Relaxed point defects in CaHfB2O6 (R-3)

Each is one defect in a periodic cell, named by the atoms that it adds and removes. Nearby atoms may have rearranged, and its site needn't be the most stable one. Unless it was free, the lattice is the bulk crystal's, which may come from another functional.

V in place of one Hf atom (B16Ca8Hf7O48V, charge -2, atomic moments summing to 2.7 μB), loosely relaxed in r2SCAN:
80
Lattice="-4.9243 -8.5291 0 -9.8485 0 0 -4.9243 -2.843 -10.7033" pbc="T T T"
B -17.23 -9.948 -9.255
B -12.315 -9.948 -9.254
O -13.682 -9.802 -9.255
O -8.753 -9.792 -9.265
O -16.419 -8.837 -9.255
O -11.493 -8.841 -9.261
O -14.217 -6.951 -9.255
B -14.773 -5.693 -9.254
O -6.294 -5.534 -9.262
O -13.953 -4.583 -9.265
O -11.758 -2.684 -9.262
O -6.84 -2.686 -9.264
O -9.287 -6.943 -9.226
B -9.847 -5.687 -9.23
O -11.215 -5.546 -9.225
O -9.041 -4.573 -9.225
Hf -14.773 -8.53 -8.031
Hf -9.847 -8.534 -8.032
Hf -12.312 -4.263 -8.031
Hf -7.382 -4.265 -8.032
O -15.326 -10.109 -6.807
O -10.408 -10.117 -6.834
O -13.124 -8.223 -6.807
O -8.202 -8.217 -6.801
O -15.861 -7.257 -6.806
O -10.941 -7.268 -6.797
B -12.313 -7.112 -6.807
B -7.38 -7.111 -6.807
O -12.859 -5.846 -6.8
O -7.931 -5.844 -6.798
O -5.73 -3.957 -6.835
O -10.666 -3.949 -6.798
O -13.404 -2.985 -6.835
O -8.477 -2.999 -6.8
B -9.846 -2.839 -6.807
B -4.923 -2.844 -6.832
Ca -9.848 -5.686 -5.313
Ca -4.943 -5.619 -5.286
Ca -2.507 -1.475 -5.288
Ca -7.318 -1.438 -5.284
O -3.81 -4.143 -3.989
O -6.608 -3.157 -3.985
O -4.352 -1.228 -3.987
B -14.773 -8.53 -3.922
B -9.831 -8.539 -3.904
O -11.212 -8.352 -3.894
O -6.292 -8.365 -3.934
O -13.947 -7.427 -3.933
O -9.04 -7.385 -3.885
O -11.725 -5.537 -3.885
O -6.858 -5.537 -3.894
B -12.327 -4.273 -3.905
B -7.385 -4.246 -3.903
O -8.78 -4.137 -3.885
O -11.472 -3.172 -3.896
O -9.307 -1.268 -3.932
Hf -12.311 -7.109 -2.679
Hf -7.385 -7.111 -2.678
Hf -9.848 -2.842 -2.679
V -4.923 -2.844 -2.678
O -12.894 -8.68 -1.473
O -7.914 -8.68 -1.464
O -5.731 -6.832 -1.473
O -13.408 -5.865 -1.464
B -4.94 -5.677 -1.454
O -8.222 -2.515 -1.463
O -10.916 -1.55 -1.473
B -7.368 -1.414 -1.453
B -2.462 -1.441 -1.455
O -10.673 -6.789 -1.427
O -8.479 -5.852 -1.427
B -9.847 -5.687 -1.438
O -5.495 -4.46 -1.371
O -10.387 -4.419 -1.428
O -3.239 -2.531 -1.372
O -6.037 -1.545 -1.368
Ca -2.526 -4.251 -0.075
Ca -7.341 -4.214 -0.073
Ca -4.903 -0.065 -0.074
Ca -14.772 -8.531 -0.041

V in place of one Hf atom (B16Ca8Hf7O48V, atomic moments summing to 0.9 μB), loosely relaxed in r2SCAN:
80
Lattice="-4.9243 -8.5291 0 -9.8485 0 0 -4.9243 -2.843 -10.7033" pbc="T T T"
B -17.229 -9.944 -9.25
O -13.683 -9.806 -9.264
O -8.752 -9.8 -9.257
O -16.415 -8.832 -9.263
O -14.204 -6.951 -9.264
O -9.314 -6.961 -9.283
B -9.845 -5.689 -9.268
O -11.212 -5.515 -9.28
O -13.95 -4.574 -9.259
O -9.01 -4.593 -9.272
O -11.75 -2.678 -9.251
O -6.829 -2.687 -9.257
B -12.314 -9.956 -9.249
O -11.495 -8.846 -9.248
B -14.76 -5.69 -9.249
O -6.282 -5.538 -9.246
Hf -14.768 -8.528 -8.03
Hf -9.843 -8.531 -8.029
Hf -12.309 -4.266 -8.031
Hf -7.379 -4.267 -8.029
O -15.332 -10.109 -6.798
O -10.372 -10.1 -6.778
O -13.118 -8.229 -6.8
O -8.192 -8.216 -6.813
O -15.853 -7.254 -6.797
O -10.934 -7.261 -6.805
B -12.306 -7.116 -6.812
B -7.374 -7.106 -6.811
O -12.859 -5.852 -6.812
O -7.935 -5.845 -6.802
O -10.661 -3.958 -6.804
O -5.752 -3.939 -6.787
O -13.398 -3.017 -6.78
O -8.481 -2.994 -6.815
B -9.85 -2.842 -6.812
B -4.917 -2.843 -6.792
Ca -9.844 -5.691 -5.338
Ca -4.903 -5.655 -5.33
Ca -7.373 -1.46 -5.335
Ca -2.488 -1.417 -5.334
B -14.768 -8.531 -3.894
O -11.22 -8.385 -3.901
O -6.287 -8.378 -3.894
O -9.009 -7.515 -3.91
O -13.957 -7.419 -3.891
O -11.813 -5.504 -3.902
O -6.828 -5.525 -3.894
B -12.346 -4.226 -3.854
B -7.337 -4.242 -3.864
O -8.714 -4.078 -3.915
O -11.494 -3.145 -3.898
O -9.291 -1.262 -3.896
B -9.865 -8.594 -3.849
O -3.87 -4.057 -3.825
O -6.514 -3.139 -3.835
O -4.427 -1.36 -3.808
Hf -12.306 -7.109 -2.679
Hf -7.382 -7.108 -2.68
Hf -9.843 -2.844 -2.677
V -4.919 -2.842 -2.681
O -5.409 -4.325 -1.55
O -12.798 -8.714 -1.456
O -7.932 -8.691 -1.463
O -10.655 -6.801 -1.468
O -13.392 -5.828 -1.456
O -8.475 -5.84 -1.464
B -9.843 -5.689 -1.465
B -4.898 -5.621 -1.509
O -10.397 -4.429 -1.464
O -8.191 -2.545 -1.459
O -3.324 -2.55 -1.521
O -5.968 -1.63 -1.532
B -7.341 -1.464 -1.504
B -2.502 -1.447 -1.494
O -5.755 -6.699 -1.447
O -10.974 -1.613 -1.442
Ca -14.768 -8.529 -0.019
Ca -7.352 -4.272 -0.023
Ca -2.461 -4.226 -0.023
Ca -4.933 -0.034 -0.031

V in place of one Hf atom (B16Ca8Hf7O48V, charge +1), relaxed in HSE06:
80
Lattice="-4.9243 -8.5291 0 -9.8485 0 0 -4.9243 -2.843 -10.7033" pbc="T T T"
Ca -12.301 -7.126 -10.692
Ca -7.374 -7.089 -10.692
Ca -9.868 -2.842 -10.692
Ca -4.925 -2.845 -10.688
O -13.682 -9.8 -9.262
O -8.755 -9.796 -9.256
O -16.418 -8.839 -9.262
O -14.218 -6.95 -9.262
O -9.33 -6.961 -9.293
B -9.848 -5.686 -9.277
O -11.21 -5.498 -9.294
O -13.954 -4.578 -9.255
O -9.005 -4.6 -9.294
O -6.836 -2.685 -9.254
B -12.316 -9.956 -9.241
B -17.237 -9.944 -9.241
O -11.499 -8.85 -9.242
B -14.766 -5.688 -9.241
O -6.283 -5.534 -9.243
O -11.764 -2.676 -9.242
Hf -14.771 -8.529 -8.03
Hf -9.848 -8.529 -8.029
Hf -12.309 -4.266 -8.03
Hf -7.386 -4.266 -8.03
O -15.326 -10.109 -6.799
O -10.365 -10.099 -6.769
O -13.125 -8.221 -6.799
O -8.196 -8.21 -6.82
O -15.862 -7.259 -6.8
O -10.94 -7.263 -6.805
B -12.307 -7.116 -6.82
B -7.38 -7.104 -6.821
O -12.856 -5.855 -6.819
O -7.935 -5.846 -6.807
O -10.665 -3.952 -6.807
O -5.766 -3.931 -6.768
O -13.409 -3.032 -6.768
O -8.488 -2.997 -6.819
B -9.854 -2.842 -6.821
B -4.923 -2.845 -6.785
Ca -7.393 -9.932 -5.37
Ca -14.752 -5.69 -5.368
Ca -9.846 -5.686 -5.375
Ca -7.398 -1.441 -5.369
B -14.773 -8.53 -3.876
O -11.224 -8.396 -3.891
O -6.289 -8.384 -3.877
O -9.009 -7.536 -3.908
O -13.963 -7.421 -3.875
O -11.873 -5.491 -3.909
O -6.817 -5.524 -3.892
O -8.667 -4.035 -3.908
O -11.505 -3.142 -3.894
O -9.293 -1.257 -3.876
B -9.876 -8.592 -3.831
B -7.318 -4.258 -3.831
B -12.351 -4.209 -3.832
O -3.887 -3.987 -3.765
O -6.435 -3.169 -3.764
O -4.455 -1.375 -3.763
Hf -12.309 -7.108 -2.681
Hf -7.385 -7.109 -2.68
Hf -9.848 -2.844 -2.679
V -4.924 -2.844 -2.68
O -5.392 -4.313 -1.594
O -3.412 -2.519 -1.595
O -5.959 -1.701 -1.593
O -7.955 -8.693 -1.466
O -10.655 -6.796 -1.482
O -5.761 -6.681 -1.451
O -13.395 -5.821 -1.466
O -8.481 -5.833 -1.481
B -9.846 -5.687 -1.482
B -4.894 -5.625 -1.528
O -10.402 -4.431 -1.481
O -8.19 -2.545 -1.465
O -11.028 -1.653 -1.45
B -7.343 -1.478 -1.526
B -2.528 -1.43 -1.527
O -12.746 -8.725 -1.45

V in place of one Hf atom (B16Ca8Hf7O48V, atomic moments summing to 1 μB), loosely relaxed in HSE06:
80
Lattice="-4.9243 -8.5291 0 -9.8485 0 0 -4.9243 -2.843 -10.7033" pbc="T T T"
O -13.678 -9.802 -9.261
O -8.748 -9.799 -9.254
O -16.415 -8.838 -9.258
O -9.318 -6.958 -9.279
O -14.209 -6.949 -9.259
B -9.845 -5.689 -9.262
O -11.208 -5.513 -9.277
O -13.949 -4.578 -9.255
O -9.012 -4.597 -9.269
O -6.832 -2.683 -9.255
B -12.313 -9.954 -9.245
B -17.228 -9.945 -9.245
O -11.494 -8.849 -9.248
B -14.76 -5.689 -9.243
O -6.277 -5.534 -9.244
O -11.757 -2.678 -9.248
Hf -14.769 -8.531 -8.031
Hf -9.843 -8.529 -8.029
Hf -12.303 -4.266 -8.03
Hf -7.383 -4.266 -8.03
O -15.326 -10.111 -6.801
O -10.368 -10.103 -6.783
O -13.121 -8.222 -6.804
O -8.192 -8.212 -6.813
O -15.857 -7.258 -6.8
O -10.94 -7.262 -6.807
B -12.308 -7.115 -6.817
B -7.374 -7.107 -6.816
O -12.855 -5.853 -6.814
O -7.931 -5.849 -6.805
O -10.661 -3.954 -6.805
O -5.751 -3.934 -6.793
O -13.403 -3.019 -6.785
O -8.485 -2.996 -6.816
B -9.851 -2.842 -6.816
B -4.917 -2.843 -6.8
Ca -9.846 -5.691 -5.338
Ca -4.905 -5.652 -5.33
Ca -7.373 -1.461 -5.336
Ca -2.484 -1.42 -5.336
B -14.766 -8.53 -3.889
O -11.219 -8.388 -3.898
O -6.282 -8.377 -3.892
O -9.01 -7.529 -3.905
O -13.955 -7.422 -3.888
O -11.825 -5.498 -3.899
O -6.834 -5.523 -3.895
B -7.335 -4.242 -3.861
O -8.707 -4.071 -3.914
O -11.497 -3.146 -3.895
O -9.294 -1.259 -3.894
B -9.869 -8.601 -3.841
B -12.351 -4.221 -3.846
O -3.871 -4.047 -3.82
O -6.508 -3.146 -3.834
O -4.44 -1.366 -3.796
Hf -12.303 -7.108 -2.678
Hf -7.384 -7.108 -2.679
Hf -9.845 -2.847 -2.678
V -4.919 -2.844 -2.677
O -5.4 -4.323 -1.561
O -12.788 -8.719 -1.459
O -7.927 -8.693 -1.463
O -10.655 -6.797 -1.469
O -5.752 -6.689 -1.453
O -13.392 -5.83 -1.46
O -8.48 -5.84 -1.465
B -9.844 -5.689 -1.469
B -4.894 -5.616 -1.517
O -10.393 -4.431 -1.463
O -8.191 -2.541 -1.462
O -3.329 -2.542 -1.523
O -5.968 -1.64 -1.539
B -7.337 -1.467 -1.512
B -2.502 -1.446 -1.497
O -10.979 -1.618 -1.443
Ca -14.766 -8.529 -0.019
Ca -7.356 -4.268 -0.023
Ca -2.463 -4.225 -0.024
Ca -4.933 -0.037 -0.03

V in place of one Hf atom (B16Ca8Hf7O48V, charge -1, atomic moments summing to 1.9 μB), loosely relaxed in HSE06:
80
Lattice="-4.9243 -8.5291 0 -9.8485 0 0 -4.9243 -2.843 -10.7033" pbc="T T T"
O -13.681 -9.8 -9.256
O -8.753 -9.794 -9.255
O -16.419 -8.84 -9.255
O -11.494 -8.848 -9.253
O -14.221 -6.949 -9.256
O -9.312 -6.95 -9.256
O -11.212 -5.521 -9.256
O -6.287 -5.529 -9.253
O -13.954 -4.58 -9.255
O -9.025 -4.587 -9.256
O -11.767 -2.682 -9.252
O -6.84 -2.684 -9.255
B -12.316 -9.951 -9.243
B -17.233 -9.947 -9.243
B -14.77 -5.689 -9.243
B -9.849 -5.685 -9.244
Hf -14.77 -8.529 -8.028
Hf -9.848 -8.527 -8.029
Hf -12.309 -4.267 -8.029
Hf -7.387 -4.266 -8.03
O -15.323 -10.111 -6.807
O -10.384 -10.109 -6.806
O -13.124 -8.221 -6.807
O -8.202 -8.212 -6.81
O -15.864 -7.259 -6.807
O -10.943 -7.266 -6.807
B -12.311 -7.113 -6.819
B -7.38 -7.109 -6.819
O -12.853 -5.848 -6.809
O -7.93 -5.846 -6.807
O -10.665 -3.95 -6.806
O -5.746 -3.943 -6.807
O -13.407 -3.008 -6.807
O -8.483 -3.001 -6.809
B -9.849 -2.841 -6.818
B -4.922 -2.844 -6.818
Ca -9.849 -5.688 -5.322
Ca -4.915 -5.635 -5.298
Ca -7.345 -1.454 -5.297
Ca -2.51 -1.441 -5.296
B -9.844 -8.571 -3.867
B -14.772 -8.529 -3.902
O -11.21 -8.37 -3.896
O -6.287 -8.368 -3.911
O -13.951 -7.428 -3.91
O -9.027 -7.447 -3.898
O -11.788 -5.517 -3.897
O -6.846 -5.527 -3.897
B -12.35 -4.246 -3.868
B -7.35 -4.24 -3.867
O -8.731 -4.094 -3.897
O -3.852 -4.097 -3.882
O -11.491 -3.164 -3.896
O -6.545 -3.145 -3.88
O -9.307 -1.263 -3.91
O -4.376 -1.288 -3.88
Hf -12.312 -7.109 -2.682
Hf -7.383 -7.111 -2.681
Hf -9.848 -2.842 -2.682
V -4.924 -2.843 -2.677
O -12.831 -8.699 -1.46
O -7.926 -8.691 -1.46
O -5.743 -6.769 -1.46
O -13.408 -5.848 -1.462
B -9.846 -5.688 -1.457
B -4.926 -5.646 -1.491
O -5.472 -4.4 -1.478
O -8.205 -2.523 -1.462
O -3.3 -2.542 -1.477
O -10.963 -1.595 -1.46
O -5.995 -1.59 -1.475
B -7.345 -1.441 -1.49
B -2.495 -1.448 -1.491
O -10.667 -6.788 -1.448
O -8.482 -5.849 -1.449
O -10.387 -4.425 -1.448
Ca -7.335 -4.244 -0.061
Ca -2.505 -4.232 -0.061
Ca -4.931 -0.056 -0.061
Ca -14.771 -8.529 -0.039

V in place of one Hf atom (B16Ca8Hf7O48V, charge -2, atomic moments summing to 2.7 μB), loosely relaxed in HSE06:
80
Lattice="-4.9243 -8.5291 0 -9.8485 0 0 -4.9243 -2.843 -10.7033" pbc="T T T"
B -12.314 -9.949 -9.25
O -13.677 -9.798 -9.251
O -8.749 -9.789 -9.26
O -11.491 -8.849 -9.256
O -14.222 -6.948 -9.25
O -6.288 -5.528 -9.257
O -13.951 -4.587 -9.259
O -11.765 -2.684 -9.256
O -6.845 -2.684 -9.26
B -17.23 -9.949 -9.25
O -16.418 -8.843 -9.25
O -9.292 -6.941 -9.222
B -14.773 -5.691 -9.25
B -9.848 -5.687 -9.225
O -11.212 -5.542 -9.222
O -9.041 -4.578 -9.221
Hf -14.771 -8.53 -8.033
Hf -9.848 -8.528 -8.031
Hf -12.308 -4.267 -8.032
Hf -7.387 -4.265 -8.031
O -15.322 -10.111 -6.811
O -10.402 -10.119 -6.841
O -13.126 -8.216 -6.811
O -8.203 -8.212 -6.806
O -15.866 -7.262 -6.811
O -10.946 -7.27 -6.801
B -12.314 -7.111 -6.812
B -7.38 -7.111 -6.812
O -12.855 -5.847 -6.805
O -7.925 -5.847 -6.801
O -5.729 -3.953 -6.842
O -10.669 -3.943 -6.802
O -13.407 -2.989 -6.841
O -8.482 -3.001 -6.804
B -9.847 -2.839 -6.812
B -4.922 -2.844 -6.838
Ca -9.847 -5.686 -5.305
Ca -4.944 -5.618 -5.276
Ca -2.511 -1.473 -5.277
Ca -7.316 -1.439 -5.278
O -3.806 -4.142 -3.992
O -6.609 -3.161 -3.99
O -4.354 -1.225 -3.99
B -14.772 -8.529 -3.916
B -9.83 -8.539 -3.903
O -11.207 -8.351 -3.893
O -6.287 -8.363 -3.929
O -13.945 -7.432 -3.928
O -9.04 -7.39 -3.884
O -11.728 -5.534 -3.884
O -6.861 -5.533 -3.893
B -12.326 -4.275 -3.904
B -7.387 -4.246 -3.903
O -8.776 -4.135 -3.885
O -11.474 -3.176 -3.894
O -9.311 -1.265 -3.928
Hf -12.308 -7.108 -2.677
Hf -7.387 -7.107 -2.678
Hf -9.847 -2.846 -2.677
V -4.924 -2.844 -2.678
O -12.892 -8.682 -1.474
O -7.909 -8.684 -1.465
O -5.731 -6.828 -1.474
O -13.413 -5.866 -1.464
B -4.941 -5.679 -1.455
O -8.221 -2.51 -1.465
O -10.918 -1.551 -1.474
B -7.369 -1.412 -1.454
B -2.459 -1.442 -1.455
O -10.674 -6.785 -1.429
O -8.484 -5.854 -1.429
B -9.847 -5.687 -1.441
O -5.493 -4.463 -1.368
O -10.385 -4.422 -1.429
O -3.237 -2.526 -1.369
O -6.041 -1.545 -1.366
Ca -14.771 -8.53 -0.053
Ca -7.338 -4.215 -0.082
Ca -2.529 -4.249 -0.082
Ca -4.903 -0.068 -0.083

Ru in place of one Ca atom (B16Ca7Hf8O48Ru), loosely relaxed in r2SCAN:
80
Lattice="-4.9243 -8.5291 0 -9.8485 0 0 -4.9243 -2.843 -10.7033" pbc="T T T"
O -8.8 -9.864 -9.382
O -13.99 -4.505 -9.382
O -6.756 -2.686 -9.381
B -17.264 -9.983 -9.309
B -12.269 -9.956 -9.308
O -13.646 -9.828 -9.253
O -16.465 -8.854 -9.252
O -11.496 -8.822 -9.268
O -9.308 -6.952 -9.276
O -14.21 -6.902 -9.253
B -9.849 -5.684 -9.263
B -14.786 -5.644 -9.309
O -11.217 -5.52 -9.277
O -6.306 -5.543 -9.269
O -9.022 -4.581 -9.276
O -11.745 -2.691 -9.268
Hf -9.843 -8.551 -8.074
Hf -14.774 -8.529 -8.056
Hf -12.332 -4.256 -8.074
Hf -7.369 -4.25 -8.074
O -15.308 -10.102 -6.816
O -10.41 -10.115 -6.838
O -13.142 -8.205 -6.817
O -8.216 -8.213 -6.833
O -15.869 -7.278 -6.816
O -10.94 -7.277 -6.84
B -12.308 -7.106 -6.842
B -7.389 -7.106 -6.842
O -12.851 -5.835 -6.834
O -7.924 -5.835 -6.839
O -5.731 -3.961 -6.838
O -10.682 -3.945 -6.84
O -13.403 -2.984 -6.837
O -8.479 -3.007 -6.833
B -9.851 -2.846 -6.842
B -4.924 -2.844 -6.847
Ca -12.309 -9.949 -5.355
Ca -7.386 -9.95 -5.353
Ca -9.849 -5.686 -5.353
Ca -4.925 -5.686 -5.355
B -14.774 -8.528 -3.863
B -9.847 -8.526 -3.868
O -11.22 -8.364 -3.878
O -6.295 -8.388 -3.875
O -13.968 -7.411 -3.874
O -9.016 -7.426 -3.87
O -11.773 -5.536 -3.871
O -6.845 -5.533 -3.878
B -12.308 -4.264 -3.869
B -7.389 -4.262 -3.869
O -8.757 -4.091 -3.871
O -3.827 -4.093 -3.895
O -11.481 -3.157 -3.878
O -6.555 -3.164 -3.895
O -9.286 -1.256 -3.874
O -4.389 -1.269 -3.895
Hf -4.923 -2.841 -2.653
Hf -12.328 -7.124 -2.635
Hf -7.363 -7.114 -2.636
Hf -9.856 -2.818 -2.635
O -5.487 -4.466 -1.452
O -3.234 -2.519 -1.452
O -6.051 -1.543 -1.451
O -7.953 -8.683 -1.435
O -10.674 -6.789 -1.428
O -13.392 -5.826 -1.435
O -8.48 -5.849 -1.428
B -9.848 -5.686 -1.442
B -4.912 -5.725 -1.396
O -10.389 -4.418 -1.428
O -8.2 -2.549 -1.437
B -7.429 -1.414 -1.397
B -2.433 -1.391 -1.396
O -12.942 -8.685 -1.323
O -5.707 -6.865 -1.322
O -10.898 -1.508 -1.321
Ca -9.85 -8.528 -0.001
Ru -4.924 -8.528 -0.002
Ca -7.386 -4.265 -0.002
Ca -2.461 -4.263 0

Ru in place of one Ca atom (B16Ca7Hf8O48Ru, charge +2, atomic moments summing to 1.9 μB), loosely relaxed in r2SCAN:
80
Lattice="-4.9243 -8.5291 0 -9.8485 0 0 -4.9243 -2.843 -10.7033" pbc="T T T"
Ru -14.771 -2.846 -10.702
O -8.85 -9.95 -9.488
O -14.05 -4.419 -9.495
O -6.603 -2.662 -9.503
B -17.28 -10.026 -9.356
B -12.208 -9.934 -9.366
B -14.822 -5.612 -9.361
O -13.576 -9.876 -9.258
O -16.518 -8.883 -9.254
O -11.459 -8.801 -9.296
O -9.293 -6.945 -9.272
O -14.213 -6.842 -9.262
B -9.841 -5.677 -9.271
O -11.213 -5.52 -9.285
O -6.331 -5.516 -9.298
O -9.016 -4.568 -9.277
O -11.758 -2.72 -9.306
Hf -14.767 -8.532 -8.069
Hf -9.856 -8.51 -8.042
Hf -12.292 -4.258 -8.048
Hf -7.39 -4.287 -8.033
O -10.413 -10.114 -6.866
B -12.322 -7.101 -6.853
O -5.724 -3.96 -6.869
O -13.398 -2.976 -6.867
B -9.839 -2.834 -6.854
B -4.92 -2.84 -6.869
O -15.301 -10.098 -6.85
O -13.146 -8.202 -6.848
O -8.216 -8.213 -6.826
O -15.859 -7.287 -6.848
O -10.947 -7.274 -6.844
B -7.374 -7.123 -6.849
O -12.853 -5.828 -6.834
O -7.912 -5.843 -6.839
O -10.677 -3.938 -6.849
O -8.471 -3.011 -6.828
Ca -12.31 -9.948 -5.354
Ca -9.85 -5.685 -5.355
Ca -4.924 -5.685 -5.355
Ca -2.462 -1.421 -5.354
B -9.859 -8.537 -3.854
O -11.227 -8.358 -3.878
O -9.022 -7.433 -3.858
O -11.785 -5.53 -3.869
O -6.844 -5.542 -3.875
B -7.376 -4.269 -3.855
B -12.321 -4.25 -3.859
O -8.751 -4.096 -3.865
O -3.836 -4.086 -3.861
O -11.481 -3.158 -3.882
O -6.552 -3.169 -3.86
O -4.396 -1.273 -3.857
B -14.778 -8.533 -3.838
O -6.299 -8.393 -3.84
O -13.976 -7.411 -3.839
O -9.285 -1.258 -3.84
Hf -12.307 -7.081 -2.675
Hf -7.405 -7.109 -2.66
Hf -9.843 -2.861 -2.666
Hf -4.928 -2.841 -2.637
O -3.179 -2.487 -1.454
O -7.939 -8.649 -1.403
O -10.679 -6.802 -1.431
O -13.366 -5.858 -1.41
O -8.483 -5.85 -1.424
B -9.855 -5.692 -1.436
O -5.486 -4.53 -1.445
O -10.404 -4.425 -1.436
O -8.238 -2.567 -1.412
O -6.121 -1.493 -1.45
B -2.418 -1.344 -1.353
B -4.874 -5.76 -1.346
B -7.489 -1.434 -1.342
O -13.095 -8.706 -1.205
O -5.645 -6.954 -1.211
O -10.848 -1.42 -1.221
Ca -7.386 -4.264 -0.003
Ca -2.464 -4.265 -0.005
Ca -4.924 0 0.001

Ru in place of one Ca atom (B16Ca7Hf8O48Ru, charge +4), loosely relaxed in r2SCAN:
80
Lattice="-4.9243 -8.5291 0 -9.8485 0 0 -4.9243 -2.843 -10.7033" pbc="T T T"
O -8.865 -10.037 -9.561
O -14.118 -4.358 -9.56
O -6.554 -2.649 -9.56
B -17.266 -10.062 -9.387
B -12.198 -9.919 -9.39
B -14.859 -5.604 -9.391
O -13.554 -9.882 -9.27
O -16.55 -8.908 -9.271
O -11.431 -8.806 -9.322
O -9.289 -6.95 -9.268
O -14.216 -6.8 -9.275
B -9.848 -5.685 -9.27
O -11.224 -5.54 -9.271
O -6.357 -5.491 -9.32
O -9.033 -4.568 -9.269
O -11.767 -2.756 -9.324
Hf -14.777 -8.53 -8.08
Hf -9.869 -8.472 -8.001
Hf -12.247 -4.268 -8.002
Hf -7.425 -4.316 -7.998
O -15.302 -10.093 -6.868
O -10.421 -10.119 -6.903
O -13.152 -8.205 -6.871
O -15.862 -7.285 -6.87
O -5.72 -3.966 -6.906
O -13.4 -2.973 -6.902
B -4.922 -2.843 -6.903
O -8.215 -8.224 -6.822
O -10.959 -7.268 -6.825
B -12.339 -7.101 -6.849
B -7.375 -7.135 -6.848
O -7.922 -5.856 -6.824
O -12.864 -5.829 -6.823
O -10.663 -3.932 -6.825
O -8.465 -3.002 -6.822
B -9.829 -2.819 -6.848
Ca -7.387 -9.949 -5.358
Ca -9.845 -5.684 -5.354
Ca -4.928 -5.685 -5.354
Ca -7.386 -1.424 -5.352
B -9.869 -8.553 -3.86
O -11.233 -8.37 -3.886
O -9.036 -7.439 -3.883
O -11.776 -5.514 -3.886
O -6.833 -5.542 -3.884
B -7.359 -4.27 -3.857
B -12.323 -4.235 -3.86
O -8.739 -4.102 -3.882
O -11.483 -3.146 -3.886
B -14.775 -8.528 -3.805
O -6.297 -8.397 -3.808
O -13.977 -7.404 -3.801
O -3.836 -4.084 -3.839
O -6.546 -3.166 -3.836
O -9.277 -1.251 -3.804
O -4.393 -1.279 -3.839
Hf -12.271 -7.056 -2.707
Hf -7.452 -7.1 -2.708
Hf -9.824 -2.9 -2.706
Hf -4.925 -2.84 -2.628
O -7.93 -8.613 -1.385
O -10.664 -6.802 -1.438
O -13.339 -5.88 -1.388
O -8.475 -5.83 -1.435
B -9.85 -5.685 -1.437
O -5.48 -4.57 -1.433
O -10.41 -4.421 -1.439
O -8.266 -2.564 -1.385
O -3.148 -2.462 -1.438
O -6.141 -1.488 -1.436
B -4.838 -5.765 -1.318
B -7.497 -1.454 -1.316
B -2.431 -1.308 -1.321
O -13.141 -8.724 -1.147
O -5.577 -7.011 -1.148
O -10.832 -1.336 -1.149
Ca -9.848 -8.528 -0.002
Ru -4.925 -8.528 -0.003
Ca -7.386 -4.262 -0.004
Ca -2.462 -4.264 0

Ru in place of one Ca atom (B16Ca7Hf8O48Ru, charge -2), loosely relaxed in r2SCAN:
80
Lattice="-4.9243 -8.5291 0 -9.8485 0 0 -4.9243 -2.843 -10.7033" pbc="T T T"
Ca -7.574 -7.169 -10.694
Ca -12.272 -7.062 -10.686
O -8.638 -9.288 -9.561
B -17.201 -9.774 -9.401
O -16.186 -8.9 -9.394
B -12.214 -9.996 -9.261
O -11.499 -8.823 -9.264
O -14.237 -7.071 -9.316
B -14.889 -5.859 -9.269
O -6.404 -5.709 -9.253
Ru -4.437 -2.71 -9.268
O -12.106 -2.611 -9.322
O -13.594 -9.942 -9.239
O -9.406 -6.827 -9.151
B -9.933 -5.567 -9.181
O -11.298 -5.377 -9.237
O -14.082 -4.77 -9.189
O -9.082 -4.467 -9.225
O -6.651 -2.693 -9.206
Hf -14.659 -8.603 -8.02
Hf -9.843 -8.595 -8.02
Hf -7.359 -4.29 -8.03
Hf -12.504 -4.225 -7.932
B -4.815 -2.772 -7.08
O -15.352 -10.171 -6.862
O -8.112 -8.247 -6.902
O -5.78 -3.885 -6.856
O -13.038 -8.303 -6.81
O -15.776 -7.3 -6.832
O -10.911 -7.239 -6.806
B -12.274 -7.142 -6.801
B -7.299 -7.14 -6.848
O -12.911 -5.92 -6.801
O -7.84 -5.873 -6.772
O -10.709 -4.003 -6.836
O -8.513 -3.071 -6.781
B -9.883 -2.914 -6.833
O -10.298 -10.022 -6.633
O -13.378 -3.124 -6.453
Ca -9.806 -5.677 -5.369
Ca -4.952 -5.549 -5.368
Ca -7.323 -1.522 -5.353
Ca -2.5 -1.417 -5.326
O -11.206 -8.399 -3.959
O -13.97 -7.41 -3.998
O -9.023 -7.43 -3.95
O -11.745 -5.539 -3.976
O -9.317 -1.257 -3.952
B -14.787 -8.518 -3.943
B -9.84 -8.534 -3.904
O -6.31 -8.365 -3.926
O -6.873 -5.529 -3.903
B -12.3 -4.282 -3.895
B -7.415 -4.267 -3.862
O -8.773 -4.081 -3.9
O -11.5 -3.163 -3.916
O -3.822 -4.142 -3.795
O -6.562 -3.178 -3.838
O -4.353 -1.263 -3.813
Hf -12.345 -7.141 -2.734
Hf -7.379 -7.125 -2.64
Hf -9.889 -2.786 -2.642
Hf -4.911 -2.847 -2.617
O -12.808 -8.699 -1.566
O -13.4 -5.845 -1.564
O -10.676 -6.791 -1.518
O -5.774 -6.739 -1.536
O -8.507 -5.802 -1.458
B -9.88 -5.662 -1.483
B -4.917 -5.697 -1.483
O -10.458 -4.412 -1.463
O -8.221 -2.544 -1.45
O -11.01 -1.579 -1.536
B -7.405 -1.433 -1.464
O -8.003 -8.669 -1.402
O -5.414 -4.407 -1.352
O -6.034 -1.625 -1.382
B -2.495 -1.395 -1.414
O -3.329 -2.501 -1.342
Ca -9.942 -8.499 -0.008
